Relaxed structures: I-43d Bi4Ge3O12(110) on R-3 MgTiO3(10-14)

1 cell of Bi4Ge3O12(110) on 2 of MgTiO3(10-14), with [1-1-1] along [3-2-1-1]; the film is strained by +0.3% and −3.6% in the plane and +1.1% along its normal. The learned potential PET-MAD placed the film on the substrate, for up to three pairs of terminations. DFT then relaxed up to 6 Å on each side of the interface, with the rest of the substrate held and the rest of the film rigid, and the same atoms of each slab alone.

The interface (20 Bi, 15 Ge, 28 Mg, 144 O and 28 Ti atoms), relaxed in r2SCAN+rVV10:
235
Lattice="5.0446 7.4233 0 -5.0446 7.4233 0 0 0 50.4" pbc="T T F"
O -3.534 7.556 6.533
O 1.511 7.556 6.533
O 0.624 4.9 7.208
O -0.811 8.598 7.183
O 4.233 8.598 7.183
O 0.624 12.323 7.208
Ti 0.158 6.671 7.509
Ti 0.158 14.094 7.509
Mg 0.089 2.909 7.652
Mg 0.089 10.332 7.652
Ti -2.441 8.147 7.831
Ti 2.603 8.147 7.831
Mg -2.629 4.56 8.095
Mg 2.415 4.56 8.095
O -1.656 6.304 8.147
O 3.389 6.304 8.147
O -3.114 9.949 8.206
O 1.931 9.949 8.206
O -4.042 7.198 9.031
O 1.003 7.198 9.031
O -0.987 3.638 9.175
O -0.987 11.061 9.175
O -1.808 8.381 9.907
O 3.237 8.381 9.907
O 1.683 4.57 9.978
O 1.683 11.993 9.978
Mg -2.502 6.423 10.224
Mg 2.542 6.423 10.224
Ti -2.502 10.054 10.217
Ti 2.542 10.054 10.217
Mg 0.012 0.454 10.668
Ti 0.001 4.191 10.671
Mg 0.012 7.877 10.668
Ti 0.001 11.615 10.671
O 0.852 2.289 10.934
O 0.852 9.713 10.934
O -0.697 5.884 10.995
O -0.697 13.307 10.995
O -1.529 3.225 11.707
O -1.529 10.649 11.707
O -3.506 7.025 11.888
O 1.538 7.025 11.888
O 0.697 4.377 12.623
O -0.842 7.972 12.636
O 4.203 7.972 12.636
O 0.697 11.8 12.623
Mg 0 2.377 12.939
Ti 0 6.082 12.947
Mg 0 9.8 12.939
Ti 0 13.505 12.947
Mg -2.522 3.886 13.377
Mg 2.522 3.886 13.377
Ti -2.522 7.605 13.369
Ti 2.522 7.605 13.369
O -1.681 5.714 13.68
O 3.364 5.715 13.68
O -3.219 9.309 13.693
O 1.826 9.309 13.693
O -4.061 6.661 14.428
O 0.984 6.661 14.428
O -0.984 3.03 14.597
O -0.984 10.453 14.597
O 1.681 3.977 15.344
O -1.826 7.805 15.331
O 3.219 7.805 15.331
O 1.681 11.4 15.344
Mg -2.522 5.805 15.647
Mg 2.522 5.805 15.647
Ti -2.522 9.51 15.656
Ti 2.522 9.51 15.656
Ti 0 3.61 16.077
Mg 0 7.314 16.085
Ti 0 11.033 16.077
Mg 0 14.738 16.085
O 0.842 1.719 16.388
O -0.697 5.314 16.401
O 0.842 9.143 16.388
O -0.697 12.737 16.401
O -1.538 2.666 17.136
O -1.538 10.089 17.136
O -3.506 6.458 17.305
O 1.538 6.458 17.305
O 0.697 3.81 18.04
O 0.697 11.233 18.04
O -0.842 7.405 18.052
O 4.203 7.405 18.052
Mg 0 1.81 18.355
Ti 0 5.515 18.364
Mg 0 9.233 18.355
Ti 0 12.938 18.364
Ti -2.522 7.038 18.785
Ti 2.522 7.038 18.785
Mg -2.522 10.742 18.794
Mg 2.522 10.742 18.794
O -1.68 5.147 19.096
O 3.364 5.147 19.096
O -3.219 8.742 19.109
O 1.826 8.742 19.109
O -4.075 6.098 19.843
O 0.963 6.085 19.842
O -0.989 2.452 20.04
O -0.982 9.889 20.018
O -1.824 7.233 20.743
O 3.223 7.205 20.749
O 1.666 3.395 20.775
O 1.724 10.846 20.933
Mg 2.524 5.209 21.035
Mg -2.531 5.323 20.958
Ti -2.536 8.934 21.1
Ti 2.525 8.887 21.077
Ti 0.026 2.978 21.544
Ti -0.055 10.407 21.532
Mg -0.035 6.72 21.559
Mg 0.005 14.155 21.567
O 0.838 8.546 21.787
O -4.211 8.553 21.752
O -0.702 12.147 21.816
O -0.85 4.634 21.92
O 1.475 5.83 22.634
O -1.546 9.503 22.56
O 3.496 9.456 22.563
O -3.42 5.71 22.758
Mg 2.507 11.124 23.029
O 0.664 3.167 23.525
O -0.846 6.846 23.545
O 4.226 6.769 23.539
O 0.659 10.628 23.476
Ti -0.094 12.353 23.77
Ti -0.018 4.885 23.923
Mg 0.044 8.666 23.887
Mg -0.194 1.261 24.01
Ti 2.389 6.334 24.102
Ti -2.522 6.552 24.264
O -3.343 8.108 24.391
O 1.919 8.035 24.508
Mg -2.581 10.026 24.492
O -1.701 11.934 24.451
O -1.665 4.539 24.551
O 1.109 5.509 25.193
O 0.916 12.781 25.299
O -0.929 9.289 25.551
O -0.774 1.821 25.953
O -2.074 6.572 26.295
Bi 2.116 9.436 26.282
O 1.785 2.987 26.521
Ge -3.258 5.399 26.845
Bi -1.59 11.868 27.107
Ge 0.382 2.223 27.286
O -2.398 3.972 27.295
O 0.635 7.688 27.332
Bi -1.507 8.379 27.366
O -3.957 8.139 27.815
O 0.471 12.874 27.98
O 2.793 8.752 28.333
O 2.711 5.901 28.4
Ge 1.745 7.336 28.616
O -0.111 3.118 28.735
O -1.341 10.662 28.861
Bi -2.134 3.341 29.558
Bi 0.235 14.374 29.565
O -2.719 6.737 29.899
O 1.183 6.937 30.209
Ge -0.524 10.897 30.416
O 0.722 9.684 30.493
O 0.24 12.436 30.742
Bi 1.227 4.468 30.764
O -0.936 4.865 30.939
O 3.295 9.21 31.074
Ge -1.833 6.338 31.351
O -1.786 10.855 31.642
O -0.922 7.756 31.806
O -4.921 7.491 32.027
Bi 1.187 8.155 31.991
O 0.758 2.816 32.159
Ge -0.545 1.662 32.316
O 1.256 5.666 32.594
O -2.639 5.929 32.87
Bi -2.239 9.387 33.24
Bi 0.282 13.096 33.244
O -0.117 9.646 33.615
O -1.267 1.951 33.89
Ge 1.977 5.373 34.168
O 3.282 6.526 34.323
Bi -1.335 4.447 34.494
O -2.401 11.201 34.46
O 1.601 11.47 34.677
O -4.307 7.142 34.841
Ge 0.727 10.016 35.104
O 0.726 5.534 35.377
O 1.552 8.527 35.52
Bi 3.698 8.165 35.739
O -2.251 8.774 35.776
O -1.817 6.001 35.963
Ge -3.049 7.236 36.056
O -1.272 3.253 36.342
O -0.112 10.475 36.573
Bi 0.28 6.928 37.005
Bi -2.245 10.636 36.966
O 2.411 6.763 37.397
O -3.788 6.965 37.628
Ge -0.528 3.523 37.913
O 0.704 2.288 38.009
O 0.274 5.059 38.188
Bi 1.174 11.879 38.229
O -0.971 12.237 38.45
O -1.798 9.242 38.594
Ge 3.247 6.301 38.867
O -1.783 3.431 39.113
O 4.146 7.792 39.167
O 0.19 7.489 39.53
Bi -3.821 8.172 39.483
O 0.751 10.211 39.612
Ge -0.54 9.054 39.785
O 1.072 13.063 40.132
O 2.438 6.102 40.409
Bi 2.881 9.265 40.535
Bi 0.316 5.628 40.738
O -0.082 2.167 41.132
O -1.369 9.309 41.308
Ge -3.057 5.386 41.597
O -1.767 6.534 41.553
O -2.459 3.677 41.753
O 1.686 4.061 42.18
Bi -1.133 11.686 42.276
O 0.697 6.908 42.524
Ge 0.601 2.764 42.68
Ge 2.285 7.05 43.111
O 2.759 8.69 43.095
O 1.164 12.658 43.126
Bi -1.503 8.334 43.239
O -3.532 8.871 43.353
O 3.346 5.899 43.694
O -0.602 10.253 43.704
O -0.572 3.493 43.772
Bi 2.367 10.756 43.87

The strained slab of I-43d Bi4Ge3O12(110) alone (20 Bi, 15 Ge and 60 O atoms), relaxed in r2SCAN+rVV10:
95
Lattice="5.0446 7.4233 0 -5.0446 7.4233 0 0 0 30.72" pbc="T T F"
Bi 2.39 9.257 6.608
O -0.55 1.671 6.736
O -1.684 6.746 6.846
O -0.605 9.798 6.797
O 1.52 3.752 7.12
O -2.273 3.926 7.332
O 1.226 7.351 7.336
Bi -1.497 11.716 7.253
Ge -2.728 5.57 7.418
Ge 0.613 2.44 7.811
O 0.716 13.116 7.986
Bi -1.133 8.389 8.249
O -3.328 8.584 8.33
O 2.579 8.951 8.733
Ge 2.008 7.235 8.889
O 3.303 6.087 8.968
O -1.386 10.752 9.185
O -0.092 3.043 9.344
Bi -4.714 6.978 9.76
Bi -2.172 3.361 9.936
O -2.564 6.51 10.073
O 1.08 6.982 10.351
Ge -0.531 10.999 10.697
O 0.724 9.801 10.843
O 0.263 12.535 10.942
Bi 1.221 4.439 10.996
O -0.912 4.777 11.378
O 3.245 9.229 11.365
Ge -1.775 6.295 11.627
O -1.791 10.864 11.894
O -0.928 7.764 12.058
Bi 1.181 8.164 12.243
O -4.927 7.499 12.279
O 0.752 2.825 12.411
Ge -0.551 1.67 12.568
O 1.251 5.674 12.846
O -2.645 5.937 13.122
Bi -2.245 9.395 13.492
Bi 0.276 13.104 13.496
O -0.122 9.654 13.867
O -1.272 1.96 14.142
Ge 1.971 5.382 14.42
O 3.276 6.534 14.575
Bi -1.341 4.455 14.746
O -2.407 11.209 14.712
O 1.596 11.478 14.929
O -4.313 7.151 15.093
Ge 0.721 10.024 15.356
O 0.72 5.543 15.629
O 1.546 8.535 15.772
Bi 3.692 8.174 15.991
O -2.256 8.782 16.028
O -1.822 6.009 16.215
Ge -3.055 7.245 16.308
O -1.278 3.261 16.594
O -0.118 10.483 16.826
Bi -2.25 10.645 17.218
Bi 0.275 6.937 17.257
O 2.405 6.772 17.649
O -3.794 6.973 17.88
Ge -0.534 3.531 18.165
O 0.699 2.297 18.261
O 0.269 5.067 18.44
Bi 1.168 11.887 18.482
O -0.977 12.245 18.702
O -1.804 9.25 18.846
Ge 3.242 6.309 19.119
O -1.789 3.44 19.365
O 4.14 7.8 19.419
Bi -3.827 8.181 19.735
O 0.184 7.497 19.782
O 0.746 10.219 19.864
Ge -0.546 9.062 20.037
O 1.067 13.071 20.384
O 2.432 6.111 20.661
Bi 2.876 9.273 20.787
Bi 0.31 5.636 20.99
O -0.088 2.175 21.384
O -1.375 9.317 21.56
Ge -3.063 5.394 21.849
O -1.773 6.542 21.805
O -2.464 3.686 22.005
O 1.681 4.069 22.432
Bi -1.139 11.694 22.527
O 0.691 6.917 22.776
Ge 0.596 2.772 22.932
O 2.754 8.698 23.346
Ge 2.28 7.058 23.362
O 1.158 12.666 23.378
Bi -1.508 8.342 23.491
O -3.538 8.88 23.605
O 3.34 5.907 23.946
O -0.577 3.501 24.024
O -0.608 10.262 23.956
Bi 2.361 10.764 24.122

The interface (20 Bi, 15 Ge, 28 Mg, 144 O and 28 Ti atoms), relaxed in r2SCAN+rVV10:
235
Lattice="5.0446 7.4233 0 -5.0446 7.4233 0 0 0 51.84" pbc="T T F"
O -3.534 7.556 6.781
O 1.511 7.556 6.781
O -0.811 8.598 7.431
O 4.233 8.598 7.431
O 0.624 4.9 7.456
O 0.624 12.323 7.456
Ti 0.158 6.671 7.758
Ti 0.158 14.094 7.758
Mg 0.089 2.909 7.9
Mg 0.089 10.332 7.9
Ti -2.441 8.147 8.079
Ti 2.603 8.147 8.079
Mg -2.629 4.56 8.343
Mg 2.415 4.56 8.343
O -1.656 6.304 8.395
O 3.389 6.304 8.395
O -3.114 9.949 8.454
O 1.931 9.949 8.454
O -4.042 7.198 9.279
O 1.003 7.198 9.279
O -0.987 3.638 9.423
O -0.987 11.061 9.423
O 1.683 4.57 10.226
O -1.808 8.381 10.155
O 3.237 8.381 10.155
O 1.683 11.993 10.226
Mg -2.502 6.423 10.472
Mg 2.542 6.423 10.472
Ti -2.502 10.054 10.465
Ti 2.542 10.054 10.465
Mg 0.012 0.454 10.916
Ti 0.001 4.191 10.919
Mg 0.012 7.877 10.916
Ti 0.001 11.615 10.919
O 0.852 2.289 11.182
O -0.697 5.884 11.243
O 0.852 9.713 11.182
O -0.697 13.307 11.243
O -1.529 3.225 11.955
O -1.529 10.649 11.955
O -3.506 7.025 12.136
O 1.538 7.025 12.136
O 0.697 4.377 12.871
O -0.842 7.972 12.884
O 4.203 7.972 12.884
O 0.697 11.8 12.871
Mg 0 2.377 13.187
Ti 0 6.082 13.195
Mg 0 9.8 13.187
Ti 0 13.505 13.195
Mg -2.522 3.886 13.625
Mg 2.522 3.886 13.625
Ti -2.522 7.605 13.617
Ti 2.522 7.605 13.617
O -1.681 5.714 13.928
O 3.364 5.715 13.928
O -3.219 9.309 13.941
O 1.826 9.309 13.941
O -4.061 6.661 14.676
O 0.984 6.661 14.676
O -0.984 3.03 14.844
O -0.984 10.453 14.844
O 1.681 3.977 15.592
O -1.826 7.805 15.579
O 3.219 7.805 15.579
O 1.681 11.4 15.592
Mg -2.522 5.805 15.895
Mg 2.522 5.805 15.895
Ti -2.522 9.51 15.903
Ti 2.522 9.51 15.903
Ti 0 3.61 16.325
Mg 0 7.314 16.333
Ti 0 11.033 16.325
Mg 0 14.738 16.333
O 0.842 1.719 16.636
O -0.697 5.314 16.649
O 0.842 9.143 16.636
O -0.697 12.737 16.649
O -1.538 2.666 17.384
O -1.538 10.089 17.384
O -3.506 6.458 17.552
O 1.538 6.458 17.552
O 0.697 3.81 18.288
O -0.842 7.405 18.3
O 4.203 7.405 18.3
O 0.697 11.233 18.288
Mg 0 1.81 18.603
Ti 0 5.515 18.612
Mg 0 9.233 18.603
Ti 0 12.938 18.612
Ti -2.522 7.038 19.033
Ti 2.522 7.038 19.033
Mg -2.522 10.742 19.041
Mg 2.522 10.742 19.041
O -1.68 5.147 19.344
O 3.364 5.147 19.344
O -3.219 8.742 19.357
O 1.826 8.742 19.357
O -4.073 6.095 20.094
O 0.987 6.086 20.079
O -0.984 2.46 20.285
O -0.984 9.902 20.263
O -1.84 7.238 20.985
O 3.228 7.232 20.99
O 1.68 10.834 21.037
O 1.67 3.406 21.054
Mg -2.554 5.249 21.349
Mg 2.534 5.238 21.287
Ti -2.549 8.924 21.31
Ti 2.545 8.933 21.31
Mg -0.031 6.702 21.725
Ti -0.002 10.473 21.733
Ti -0.031 3.09 21.791
Mg -0.01 14.148 21.8
O 0.84 8.544 21.983
O -0.726 4.767 22.062
O -4.182 8.562 22.085
O -0.701 12.147 22.077
O -1.511 9.496 22.782
O 3.502 9.482 22.804
O 1.524 5.902 22.93
O -3.514 5.904 23.027
O 0.584 3.271 23.716
O -0.874 6.816 23.792
O 4.162 6.809 23.778
Mg 0.09 8.578 23.832
O 0.666 10.59 23.823
Mg 0.043 1.179 24.038
Mg -2.634 10.362 24.142
Ti -0.038 12.362 24.116
Ti -0.088 5.037 24.154
Ti 2.398 6.433 24.409
Mg 2.59 10.086 24.491
Ti -2.647 6.341 24.623
O -1.726 4.543 24.77
O 1.763 8.161 24.821
O -3.098 8.327 24.825
O -1.717 11.985 24.778
O 1.026 5.619 25.487
O 0.935 12.985 25.479
O -0.905 1.709 25.731
O -1.858 6.611 26.537
Bi -1.942 8.818 26.716
O 1.341 3.152 26.905
Ge 0.091 1.904 27.122
Bi 1.948 8.257 27.582
O -3.714 8.164 27.702
Ge -1.084 6.25 28.051
O -0.151 7.771 28.059
O -0.396 4.67 28.262
O -1.051 1.822 28.457
O 1.462 10.121 28.459
O -1.484 10.453 28.478
Bi 1.803 4.424 28.563
O 0.388 12.692 28.655
Ge 0.074 11.049 29.051
O 2.092 7.104 29.37
O -1.973 6.42 29.547
Bi -4.045 6.926 29.86
Bi -1.529 3.321 29.984
O 0.706 3.305 30.305
O 0.018 10.654 30.766
Ge 2.838 7.324 30.933
O 4.012 6.053 31.013
Bi -0.547 8.267 31.221
O 3.623 8.877 31.193
O -2.678 8.702 31.311
O -3.543 5.656 31.623
Ge 1.523 2.712 31.813
O 1.555 7.236 32.101
O 2.419 4.136 32.265
Bi -0.517 11.959 32.45
O -1.58 3.871 32.486
O -0.946 6.62 32.618
Ge -2.249 5.466 32.775
O -0.447 9.47 33.053
O 0.702 2.31 33.329
Bi 1.102 5.767 33.699
Bi 3.623 9.476 33.703
O 3.224 6.027 34.074
O -2.97 5.755 34.349
Ge 0.274 9.177 34.627
O 1.579 10.33 34.782
O 0.94 7.581 34.919
Bi -3.038 8.251 34.953
O -0.102 0.427 35.136
O -0.966 3.523 35.3
Ge 4.068 6.396 35.563
O -0.978 9.338 35.836
O -0.152 12.331 35.979
Bi -3.05 4.546 36.198
O 1.091 5.154 36.235
O 1.524 2.382 36.422
Ge 0.292 3.617 36.515
O -2.975 7.056 36.801
O 3.229 6.855 37.033
Bi 1.097 7.017 37.425
Bi -1.423 10.732 37.464
O 0.707 10.567 37.856
O -0.447 3.346 38.087
Ge -2.231 7.327 38.372
O -0.999 6.092 38.468
O -1.429 8.863 38.648
Bi -0.53 0.836 38.689
O 2.37 8.617 38.909
O 1.543 5.623 39.053
Ge 1.544 10.105 39.326
O -3.504 7.297 39.569
O -2.653 4.128 39.786
Bi -0.547 4.529 39.938
O -1.629 11.228 39.913
O 4.108 6.558 39.972
Ge 2.818 5.428 40.228
O -0.426 2.08 40.536
O 0.741 9.625 40.841
Bi -1.506 9.355 41.092
Bi 1.056 13.276 41.242
O -1.879 6.275 41.468
O 2.24 5.687 41.874
Ge 0.118 1.733 42.184
O 1.621 2.639 42.416
O -4.545 7.5 42.466
Bi 1.891 8.493 42.455
O -0.183 7.899 42.633
O -0.96 10.923 42.563
Ge -1.027 6.439 42.999
O -0.215 4.83 43.148
O -1.224 2.239 43.207
O 1.584 11.947 43.34
Bi 2.289 4.349 43.576
Ge 0.221 10.95 43.927
O 1.219 9.523 44.187
Bi -1.736 4.119 44.54
O -1.792 6.312 44.545
O -0.899 11.583 45.049

The strained slab of I-43d Bi4Ge3O12(110) alone (20 Bi, 15 Ge and 60 O atoms), relaxed in r2SCAN+rVV10:
95
Lattice="5.0446 7.4233 0 -5.0446 7.4233 0 0 0 32" pbc="T T F"
O 4.171 8.68 6.535
O -1.757 6.521 7.04
Bi -1.703 8.723 7.051
O 1.231 3.331 7.42
Ge 0.248 1.89 7.654
Bi 2.306 8.485 7.995
O -3.43 8.319 8.242
O -1.196 10.589 8.376
O -0.19 8.014 8.453
Ge -1.006 6.404 8.592
O -0.93 1.898 9.022
O -0.143 4.957 8.989
O 0.556 12.744 9.1
Bi 1.916 4.336 9.162
O 1.648 10.176 9.174
Ge 0.146 11.094 9.398
O 2.25 7.155 9.694
O -1.874 6.575 10.114
Bi -3.987 6.977 10.334
Bi -1.477 3.439 10.503
O 0.784 3.181 10.762
O -0.4 10.744 11.044
Ge 2.837 7.39 11.342
O 4.069 6.188 11.536
Bi -0.541 8.275 11.636
O 3.518 8.979 11.662
O -2.655 8.638 11.869
O -3.515 5.586 12.007
Ge 1.583 2.693 12.284
O 1.559 7.259 12.529
O 2.422 4.159 12.693
O -1.576 3.894 12.915
Bi -0.513 11.982 12.878
O -0.942 6.643 13.046
Ge -2.245 5.489 13.203
O -0.443 9.493 13.481
O 0.706 2.333 13.757
Bi 1.106 5.79 14.128
Bi 3.627 9.499 14.132
O 3.228 6.05 14.502
O -2.966 5.778 14.777
Ge 0.277 9.2 15.056
O 1.582 10.353 15.211
O 0.944 7.604 15.347
Bi -3.034 8.274 15.382
O -0.098 0.45 15.564
O -0.962 3.546 15.729
Ge 4.072 6.419 15.991
O -0.974 9.361 16.264
O -0.148 12.354 16.407
Bi -3.046 4.569 16.626
O 1.094 5.177 16.663
O 1.528 2.405 16.85
Ge 0.296 3.64 16.944
O -2.972 7.08 17.23
O 3.233 6.878 17.461
Bi 1.1 7.04 17.853
Bi -1.419 10.755 17.892
O 0.711 10.59 18.284
O -0.443 3.369 18.515
Ge -2.228 7.35 18.8
O -0.995 6.115 18.896
Bi -0.526 0.859 19.117
O -1.425 8.886 19.076
O 2.374 8.64 19.337
O 1.546 5.646 19.481
Ge 1.548 10.128 19.754
O -3.501 7.32 19.997
O -2.65 4.151 20.215
O -1.625 11.252 20.342
Bi -0.543 4.552 20.366
O 4.112 6.581 20.4
Ge 2.821 5.451 20.657
O -0.422 2.103 20.964
O 0.744 9.648 21.269
Bi -1.503 9.378 21.52
Bi -3.985 5.875 21.67
O -1.875 6.298 21.896
O 2.244 5.71 22.302
Ge 0.122 1.756 22.612
O 1.625 2.662 22.845
O -4.541 7.523 22.894
Bi 1.895 8.516 22.883
O -0.956 10.946 22.991
O -0.179 7.922 23.061
Ge -1.024 6.462 23.427
O -1.22 2.262 23.636
O -0.211 4.854 23.576
O 1.588 11.97 23.768
Bi 2.293 4.372 24.004
Ge 0.225 10.973 24.355
O 1.223 9.546 24.615
Bi -1.732 4.142 24.968
O -1.788 6.335 24.973
O -0.895 11.606 25.477
